Relaxed crystal structures

LiTl3F6 (Fm-3m), relaxed in r2SCAN:
{"group": "Fm-3m", "cell": {"a": 8.49}, "sites": [["Tl", "8c", 0.25, 0.25, 0.25], ["Tl", "4a", 0, 0, 0], ["Li", "4b", 0.5, 0.5, 0.5], ["F", "24e", 0.256, 0, 0]]}

Tl2MgF6 (Imma), relaxed in r2SCAN:
{"group": "Imma", "cell": {"a": 7.974, "b": 7.443, "c": 10.707}, "sites": [["Mg", "4a", 0, 0, 0], ["Tl", "4c", 0.25, 0.25, 0.25], ["Tl", "4e", 0, 0.25, 0.7197], ["F", "4e", 0, 0.25, 0.961], ["F", "4e", 0, 0.25, 0.3375], ["F", "16j", 0.1728, 0.0274, 0.1343]]}

RbTlMgF6 (Imma), no spin, relaxed in r2SCAN:
{"group": "Imma", "cell": {"a": 7.877, "b": 7.442, "c": 10.575}, "sites": [["Mg", "4a", 0, 0, 0], ["Tl", "4c", 0.25, 0.25, 0.25], ["Rb", "4e", 0, 0.25, 0.6897], ["F", "4e", 0, 0.25, 0.9662], ["F", "4e", 0, 0.25, 0.3466], ["F", "16j", 0.1785, 0.0252, 0.1339]]}

TlBeF4 (P-3), relaxed in r2SCAN:
{"group": "P-3", "cell": {"a": 4.875, "c": 8.56}, "sites": [["Tl", "1a", 0, 0, 0], ["Tl", "1b", 0, 0, 0.5], ["Be", "2d", "1/3", "2/3", 0.227], ["F", "2d", "1/3", "2/3", 0.4007], ["F", "6g", 0.328, 0.365, 0.1576]]}

LiTl3F6 (R-3m), relaxed in r2SCAN:
{"group": "R-3m", "cell": {"a": 6.019, "c": 30.604}, "sites": [["Tl", "6c", 0, 0, 0.1217], ["Tl", "6c", 0, 0, 0.2767], ["Tl", "3a", 0, 0, 0], ["Tl", "3b", 0, 0, 0.5], ["Li", "6c", 0, 0, 0.4012], ["F", "18h", 0.1592, -0.1592, 0.4545], ["F", "18h", 0.1682, -0.1682, 0.6234]]}

Tl4Cd3F12 (R-3m), relaxed in r2SCAN:
{"group": "R-3m", "cell": {"a": 12.474, "c": 7.595}, "sites": [["Tl", "3a", 0, 0, 0], ["Tl", "9d", 0.5, 0, 0.5], ["Cd", "9e", 0.5, 0, 0], ["F", "18h", 0.0843, 0.1686, 0.1524], ["F", "18g", 0.2629, 0, 0.5]]}

Tl4Ca3F12 (R-3m), relaxed in r2SCAN:
{"group": "R-3m", "cell": {"a": 12.529, "c": 7.695}, "sites": [["Tl", "3a", 0, 0, 0], ["Tl", "9d", 0.5, 0, 0.5], ["Ca", "9e", 0.5, 0, 0], ["F", "18h", 0.0837, 0.1674, 0.1522], ["F", "18g", 0.2633, 0, 0.5]]}

Li3Tl2F7 (R3m), relaxed in r2SCAN:
{"group": "R3m", "cell": {"a": 6.114, "c": 15.176}, "sites": [["Tl", "3a", 0, 0, 0], ["Tl", "3a", 0, 0, 0.255], ["Li", "9b", 0.8381, 0.1619, 0.7961], ["F", "3a", 0, 0, 0.7669], ["F", "9b", 0.1664, 0.8336, 0.0889], ["F", "9b", 0.8354, 0.1646, 0.9183]]}

LiTl3F6 (Fm-3m), relaxed in HSE06:
{"group": "Fm-3m", "cell": {"a": 8.597}, "sites": [["Tl", "8c", 0.25, 0.25, 0.25], ["Tl", "4a", 0, 0, 0], ["Li", "4b", 0.5, 0.5, 0.5], ["F", "24e", 0.2523, 0, 0]]}
